Relaxed surfaces of SbTe3La2 (P-4m2)

Miller indices refer to the conventional cell with roughly a = 4.5 Å, c = 9.4 Å. A slab's termination, or an adsorbate's site, needn't be the most stable one. Unless it was free, the lattice is the bulk crystal's, which may come from another functional.

A (001) slab (4 La, 2 Sb and 6 Te atoms), relaxed in r2SCAN+rVV10:
12
Lattice="4.4626 0 0 0 4.4626 0 0 0 32.1087" pbc="T T F"
Te 0 2.231 7.739
La 2.231 0 8.728
Sb 0 0 11.318
Te 2.231 2.231 11.321
La 0 2.231 13.936
Te 2.231 0 14.824
Te 0 2.231 17.285
La 2.231 0 18.173
Sb 0 0 20.79
Te 2.231 2.231 20.788
La 0 2.231 23.38
Te 2.231 0 24.37

A (111) slab (10 La, 5 Sb and 15 Te atoms), relaxed in r2SCAN+rVV10:
30
Lattice="6.311 0 0 3.1555 9.9798 0 0 0 28.9534" pbc="T T F"
Te 4.766 2.809 7.976
La 1.61 2.079 8.12
Sb 6.101 9.016 8.262
Te 3.297 8.993 8.516
Te 7.918 5.215 8.858
La 4.765 5.959 9.165
La 4.715 0.962 10.779
Te 1.571 1.834 11.2
Sb 3.171 8 11.458
Te 6.275 7.992 11.467
Te 4.735 4.161 11.845
La 7.891 5.02 12.126
La 4.732 9.946 13.849
Te 4.731 0.822 14.073
Te 3.135 6.987 14.477
Sb 6.305 6.987 14.477
Te 1.575 3.171 14.881
La 4.732 4.027 15.104
La 7.891 8.954 16.828
Te 4.735 9.812 17.109
Sb 3.171 5.973 17.496
Te 6.275 5.981 17.487
Te 4.726 2.159 17.753
La 1.559 3.032 18.174
La 4.765 8.014 19.788
Te 7.918 8.758 20.095
Te 3.297 4.98 20.437
Sb 6.101 4.957 20.692
La 4.766 1.914 20.833
Te 1.611 1.185 20.977
